Relaxed structures: LaW on amorphous ZrO2

The learned potential PET-MAD made the oxide and the electrode by melting and quenching. DFT then relaxed the atoms toward forces of 0.1 eV/Å.

A periodic stack of oxide and electrode (La23O84W23Zr42), relaxed in r2SCAN:
172
Lattice="10.5 0 0 0 10.5 0 0 0 25.6584" pbc="T T T"
Zr 6.041 8.539 0.182
Zr 7.804 2.029 0.25
Zr 3.757 0.132 0.388
O 3.824 8.453 0.504
Zr 3.461 3.486 0.578
O 0.122 5.351 0.713
O 7.071 3.862 1.046
O 1.583 2.805 1.104
O 5.608 6.738 1.142
Zr 9.743 6.989 1.199
O 7.817 8.565 1.341
O 5.572 10.263 1.308
O 1.957 0.068 1.389
O 9.537 2.809 1.376
O 4.274 1.937 1.653
O 1.396 7.675 1.676
O 3.521 5.011 1.917
O 10.192 0.039 2.002
Zr 3.461 7.125 2.07
O 7.59 1.358 2.182
O 8.59 5.676 2.527
Zr 0.721 1.97 2.698
Zr 8.324 9.923 2.666
Zr 8.181 3.661 2.903
Zr 1.125 9.141 2.999
Zr 5.551 1.2 3.071
O 9.694 8.018 3.114
O 3.245 8.85 3.255
O 2.247 2.988 3.628
O 6.596 10.078 3.8
O 6.456 2.893 3.869
O 2.098 6.334 3.879
O 4.755 6.49 3.907
O 9.894 2.976 3.956
Zr 3.291 4.767 4.099
O 1.375 0.569 4.18
Zr 8.71 6.596 4.365
O 4.154 0.88 4.55
O 9.114 10.13 4.591
O 8.101 4.63 4.82
O 1.28 8.704 5.059
Zr 3.38 9.545 5.195
O 7.376 7.664 5.406
Zr 2.595 2.11 5.478
O 4.299 3.447 5.492
O 10.131 6.079 5.642
Zr 5.245 7.011 5.746
Zr 7.277 9.91 5.734
O 1.743 4.316 5.764
Zr 10.115 3.891 5.91
Zr 6.585 3.457 5.973
Zr 1.719 6.58 5.953
Zr 0.24 10.355 5.986
O 5.306 9.25 6.069
O 6.824 1.307 6.313
O 0.434 1.943 6.405
O 3.356 7.796 6.409
O 5.915 5.314 6.575
O 2.498 0.209 6.669
O 8.48 3.505 7.103
O 8.904 9.937 7.066
La 3.753 4.481 7.594
La 9.443 7.792 7.972
La 4.941 0.617 8.087
La 8.565 1.39 8.322
La 2.287 8.785 8.666
La 1.702 2.263 8.827
La 9.193 4.795 9.409
W 1.302 5.836 9.386
La 5.737 2.929 10.473
La 4.14 6 10.773
W 0.079 7.463 10.805
La 7.278 7.859 10.882
W 4.912 9.836 11.007
W 7.158 0.405 11.082
W 2.799 0.817 11.097
W 9.819 9.834 11.299
La 10.197 2.103 11.712
W 1.071 5.285 12.04
W 2.72 3.285 12.212
La 2.626 8.626 12.627
W 4.522 1.33 12.899
La 8.215 4.793 12.981
W 7.08 1.778 13.374
W 5.16 4.042 13.393
W 6.063 9.466 13.501
W 8.674 10.275 13.645
W 5.603 6.883 13.694
W 3.116 5.751 13.774
La 9.834 7.647 13.782
W 0.664 3.902 14.205
La 1.455 0.694 14.27
W 3.384 3.268 14.864
W 9.194 2.225 14.961
W 4.718 0.14 15.197
W 4.13 7.939 15.249
W 6.154 2.804 15.506
W 7.373 0.457 15.979
La 1.457 6.028 16.226
La 8.63 5.231 16.586
La 6.837 8.223 16.631
La 1.108 2.788 17.091
W 8.069 2.41 17.347
La 4.784 5.267 17.253
La 2.512 9.061 17.456
La 9.856 9.704 17.511
La 4.684 1.523 17.838
O 8.926 6.266 18.676
O 1.616 6.861 18.684
O 7.788 8.769 18.974
O 5.03 3.581 19.108
Zr 0.215 5.562 19.435
O 1.157 3.621 19.49
Zr 7.488 0.175 19.591
O 7.987 2.211 19.558
O 3.948 5.89 19.641
O 3.178 1.947 19.782
O 5.51 0.136 19.857
O 2.246 9.213 19.921
O 9.845 0.217 19.997
Zr 10.037 2.377 19.98
Zr 6.746 3.769 20.146
Zr 3.256 3.933 20.279
Zr 8.207 7.3 20.321
Zr 2.757 7.232 20.542
O 10.167 7.8 20.454
Zr 3.576 0.193 20.646
O 9.27 4.361 20.641
O 6.902 5.71 20.577
O 1.654 5.568 21.074
Zr 0.523 9.459 21.298
O 5.096 4.151 21.61
O 6.632 8.042 21.673
O 7.529 0.225 21.767
O 1.821 0.537 21.821
O 4.145 8.988 21.903
O 9.929 2.288 22.064
O 7.31 2.909 22.052
O 4.642 1.188 22.306
O 2.71 3.41 22.251
Zr 5.739 6.237 22.294
O 3.727 6.428 22.34
O 8.761 6.573 22.404
O 1.685 8.05 22.362
Zr 8.817 4.432 22.635
Zr 5.909 9.806 22.638
O 9.801 9.74 22.957
Zr 8.729 1.15 23.143
Zr 5.503 2.863 23.198
Zr 2.024 5.302 23.173
Zr 2.275 1.743 23.37
O 6.88 4.941 23.468
O 0.075 4.864 23.559
Zr 8.861 7.987 23.83
Zr 3.255 8.201 23.839
O 7.28 9.109 24.15
O 6.745 1.542 24.214
O 5.489 7.093 24.196
O 8.839 3.129 24.418
O 4.845 9.712 24.394
O 0.615 1.594 24.474
O 2.222 9.993 24.477
O 2.149 3.819 24.627
O 2.475 6.57 24.625
O 3.752 1.778 24.77
O 4.942 4.103 24.879
O 8.974 0.528 25.245
O 8.222 6.582 25.289
O 10.21 8.384 25.324
Zr 0.182 3.659 25.402
Zr 6.45 5.445 25.512
Zr 0.442 10.305 25.54

A periodic stack of oxide and electrode (La23O84W23Zr42), relaxed in r2SCAN:
172
Lattice="10.5 0 0 0 10.5 0 0 0 25.3203" pbc="T T T"
O 4.243 0.106 0.129
Zr 3.061 9.011 0.115
Zr 7.966 9.565 0.081
Zr 7.727 2.785 0.193
Zr 6.068 6.71 0.213
Zr 1.815 5.963 0.362
O 0.426 1.23 0.612
O 5.807 2.016 0.811
Zr 1.933 2.686 0.781
O 3.955 6.95 0.802
O 8.149 0.932 1.038
O 6.289 4.735 0.963
O 7.852 6.981 1.163
O 1.597 7.941 1.234
O 6.323 9.216 1.294
Zr 4.797 3.689 1.83
O 2.636 4.476 1.793
O 0.301 5.509 1.761
O 9.196 9.282 1.811
O 3.283 1.684 2.025
O 8.763 3.153 1.992
Zr 8.788 5.27 2.034
Zr 5.121 0.434 2.141
Zr 9.663 1.252 2.321
O 3.623 9.381 2.362
O 0.853 2.592 2.73
O 5.84 7.066 2.838
Zr 0.315 8.33 2.847
Zr 3.868 7.462 2.879
Zr 7.515 8.419 2.982
O 5.533 2.307 3.239
O 9.247 7.055 3.27
O 0.597 10.39 3.307
O 2.038 6.726 3.523
Zr 1.436 4.66 3.615
O 4.606 4.746 3.603
O 6.444 10.145 3.551
O 7.456 4.882 3.712
Zr 2.167 1.213 3.783
O 10.003 4.705 4.182
O 8.955 1.493 4.392
O 2.576 3.085 4.542
O 3.975 0.755 4.56
Zr 6.031 5.96 4.757
O 4.233 7.268 4.923
Zr 4.68 3.053 5.023
O 7.242 7.638 5.001
O 0.638 8.222 4.983
Zr 8.513 3.571 5.101
Zr 6.932 0.638 5.2
Zr 9.255 6.972 5.364
Zr 9.883 10.19 5.388
O 1.743 5.203 5.649
O 1.496 0.773 5.744
O 6.735 2.608 5.73
Zr 2.344 7.121 5.754
O 5.173 4.729 6.128
O 8.003 5.486 6.192
Zr 3.461 0.181 6.56
O 9.256 8.569 6.635
O 5.621 10.348 6.62
O 3.933 2.303 6.836
O 9.586 3.352 6.762
La 1.396 3.019 6.923
O 2.807 8.816 6.902
La 7.12 8.599 7.494
La 0.607 9.078 8.174
La 4.535 4.711 8.399
La 8.564 4.857 8.417
La 5.714 1.495 8.599
La 3.957 8.377 9.38
La 1.492 6.094 9.76
La 9.526 1.184 9.897
W 2.409 0.791 9.951
W 1.885 3.236 10.347
W 9.164 7.818 10.582
W 6.686 6.469 10.676
W 6.844 9.169 10.679
W 6.524 3.707 10.968
W 4.136 2.725 11.216
W 6.66 1.12 11.444
W 1.212 9.37 11.472
W 4.344 5.363 11.581
W 4.192 0.035 11.654
La 9.434 4.484 11.668
W 9.157 9.827 12.256
W 2.807 7.525 12.353
W 0.22 7.101 12.591
W 5.345 7.753 12.585
W 2.271 4.568 12.85
W 8.027 7.529 12.952
La 1.4 1.597 13.152
W 6.637 5.275 13.247
W 6.733 9.976 13.304
La 8.509 2.259 13.796
La 4.96 2.259 14.137
W 4.23 5.787 14.26
W 9.19 5.719 14.476
W 1.606 6.275 14.665
La 3.779 9.403 14.702
La 0.169 9.16 14.824
W 0.431 4.235 15.418
La 6.373 7.154 16.045
La 7.389 10.111 16.093
La 7.056 4.145 16.157
La 3.087 3.612 16.668
La 9.862 2.072 17.497
La 9.706 6.65 17.453
La 2.842 7.145 17.524
La 2.872 0.196 17.917
Zr 6.162 1.762 18.275
O 5.197 6.952 18.434
O 7.783 0.436 18.484
O 7.71 3.185 18.487
O 2.997 5.037 18.784
Zr 5.034 5.1 19.237
O 0.153 0.143 19.305
O 4.771 2.987 19.266
O 1.125 6.929 19.299
O 3.321 8.658 19.445
Zr 5.357 8.792 19.371
O 5.081 0.387 19.483
O 7.538 8.297 19.554
O 10.424 3.212 19.671
Zr 1.189 4.924 19.849
O 9.389 5.545 19.824
Zr 8.722 10.064 20.038
Zr 1.362 8.92 20.12
Zr 8.429 3.635 20.293
O 2.55 0.533 20.394
O 6.797 5.295 20.513
Zr 0.788 1.613 20.774
Zr 8.276 6.854 20.825
Zr 4.124 1.785 20.853
O 2.369 3.08 20.89
O 9.822 8.367 20.855
O 8.982 1.571 20.95
O 6.571 2.618 21.15
O 4.31 5.357 21.262
O 5.288 8.081 21.398
O 7.383 10.079 21.665
O 0.873 4.993 21.946
O 1.963 7.847 21.917
O 0.521 10.333 21.977
O 8.323 4.264 22.307
Zr 5.984 4.405 22.36
Zr 3.687 6.918 22.428
O 4.771 0.6 22.483
Zr 7.604 1.479 22.554
O 0.562 2.447 22.621
O 4.247 3.116 22.601
O 9.049 6.831 22.699
Zr 5.819 9.333 22.937
Zr 2.262 3.744 22.976
Zr 0.137 8.288 22.978
Zr 9.815 5.058 23.546
O 5.726 5.868 23.66
O 6.478 2.909 23.783
O 2.869 5.661 23.787
O 4.187 8.338 23.841
Zr 0.423 0.809 23.892
O 8.959 1.921 24.015
O 9.496 9.629 24.032
O 6.749 0.317 24.133
O 2.375 1.769 24.176
O 6.912 8.181 24.224
Zr 4.677 1.772 24.312
O 0.416 6.719 24.339
O 1.566 9.494 24.261
O 1.025 4.123 24.743
O 8.733 4.641 25.189
O 3.812 3.387 25.273

A periodic stack of oxide and electrode (La23O84W23Zr42), relaxed in r2SCAN:
172
Lattice="10.5 0 0 0 10.5 0 0 0 25.7205" pbc="T T T"
Zr 3.739 6.96 0.002
O 2.522 0.036 0.089
Zr 8.7 8.513 0.113
O 4.721 8.878 0.104
O 1.045 2.497 0.316
O 8.401 1.928 0.351
Zr 9.637 3.624 0.652
O 2.065 7.736 0.914
O 10.49 10.194 0.939
Zr 6.31 2.024 1.01
Zr 6.551 5.393 0.952
O 7.198 7.372 1.202
O 3.101 3.954 1.401
O 7.715 9.889 1.45
O 0.583 4.716 1.591
O 4.668 6.211 1.656
O 9.658 7.526 1.664
Zr 5.797 9.115 1.846
Zr 1.818 9.675 1.753
O 8.366 4.806 2.027
O 5.215 0.59 2.052
O 5.834 3.7 2.145
Zr 0.875 6.575 2.19
Zr 9.087 0.729 2.348
O 10.06 2.452 2.435
Zr 1.651 3.013 2.481
O 1.896 0.912 2.903
O 7.468 1.851 2.856
O 3.83 9.202 2.892
Zr 4.344 4.685 3.179
Zr 8.141 6.886 3.167
O 1.429 8.373 3.34
O 2.391 5.795 3.488
O 3.48 2.835 3.587
O 6.351 8.208 3.567
Zr 7.431 3.85 3.73
Zr 3.824 0.806 3.817
O 10.341 6.459 3.982
O 10.016 10.474 3.988
Zr 3.361 7.772 4.386
O 0.935 3.361 4.477
O 7.933 5.604 4.737
O 5.664 3.717 4.823
O 4.515 6.021 4.795
O 8.551 8.186 4.873
Zr 0.098 8.551 4.962
O 5.222 0.401 5.194
Zr 0.712 1.331 5.214
Zr 1.175 5.257 5.209
Zr 6.502 9.175 5.39
O 8.093 2.949 5.501
O 2.627 1.28 5.706
O 1.792 7.417 5.807
O 7.636 0.269 5.94
Zr 6.429 1.96 6.039
O 4.668 8.364 6.005
O 0.578 9.967 6.395
Zr 4.813 4.884 6.493
O 10.147 5.417 6.539
O 2.645 4.783 6.6
Zr 8.301 6.601 6.558
La 2.989 9.757 6.907
O 0.288 2.105 6.988
O 7.256 8.336 7.052
O 4.856 2.934 7.2
O 6.639 5.51 7.259
La 9.115 3.573 7.683
La 8.931 10.028 7.688
La 2.411 2.831 8.015
La 1.037 6.665 8.257
La 5.599 7.915 8.695
La 5.654 1.998 9.383
La 6.487 5.157 9.893
W 8.779 7.775 10.091
W 4.215 10.175 10.197
La 0.959 10.36 10.153
La 8.711 1.836 10.393
W 9.682 5.318 10.481
La 3.2 5.426 11.043
W 2.857 8.277 11.041
W 6.959 9.639 11.066
W 3.218 2.388 11.47
W 0.772 3.46 11.472
W 0.32 7.306 11.669
W 5.303 7.923 11.919
W 8.006 6.958 12.344
W 9.239 9.593 12.3
W 5.704 3.233 12.418
W 3.169 0.005 12.538
W 8.232 4.208 12.452
W 5.54 0.737 12.574
W 0.723 1.315 12.769
W 8.008 1.334 13.101
W 5.71 5.617 13.101
W 10.412 5.368 13.356
W 0.967 9.308 13.496
La 2.802 7.217 14.161
W 10.023 2.941 14.287
La 2.772 3.53 14.296
W 9.579 7.78 14.392
La 6.487 9.101 14.587
W 9.555 0.406 14.857
La 7.76 5.657 15.33
La 6.676 2.408 15.353
La 2.863 0.304 15.554
La 4.548 5.71 16.683
La 0.529 6.077 16.859
La 0.234 9.387 17.048
La 10.37 2.629 17.641
La 7.637 8.205 17.982
O 5.114 7.248 18.417
La 4.779 2.271 18.694
O 9.764 7.111 18.718
Zr 3.499 8.478 18.8
O 2.461 2.522 18.942
O 4.347 4.667 19.061
O 0.181 4.617 19.175
O 2.29 6.71 19.235
O 8.677 2.186 19.366
Zr 2.236 4.614 19.353
O 4.18 10.463 19.42
Zr 1.888 0.594 19.504
O 7.286 9.966 19.547
O 7.356 6.788 19.78
Zr 9.266 0.214 19.905
Zr 8.884 5.427 19.965
Zr 5.543 6.044 20.093
Zr 0.543 7.882 20.151
O 6.943 4.361 20.267
O 2.179 9.238 20.437
O 5.845 1.665 20.665
O 0.518 1.451 20.821
Zr 5.787 10.068 20.845
O 4.631 8.178 20.893
Zr 7.613 2.61 21.016
O 10.028 9.349 21.286
O 2.159 4.16 21.356
O 9.549 6.758 21.472
O 9.329 3.995 21.643
O 1.783 7.112 21.935
O 6.993 8.599 21.872
O 8.029 0.599 22.007
O 4.842 5.737 22.039
Zr 0.679 2.901 22.249
Zr 2.86 8.823 22.298
Zr 8.83 8.693 22.696
Zr 2.733 5.555 22.84
O 4.584 10.071 22.845
O 7.28 5.901 22.908
O 7.148 2.89 23.045
Zr 5.89 7.481 23.172
Zr 9.408 5.558 23.293
O 0.764 4.697 23.43
O 3.988 3.877 23.524
O 1.63 9.83 23.453
O 1.992 2.025 23.639
Zr 5.92 4.407 23.579
O 3.757 7.498 23.647
O 9.931 2.066 23.765
Zr 8.029 1.264 23.969
O 9.635 7.42 24.157
O 9.296 10.068 24.323
O 7.25 8.397 24.385
Zr 0.756 0.641 24.694
Zr 4.358 0.161 24.785
O 2.659 5.476 24.929
O 5.553 6.118 24.868
O 6.339 0.671 24.996
O 8.778 4.869 25.081
Zr 2.828 3.337 25.183
O 6.328 3.708 25.445
O 4.283 2.013 25.592
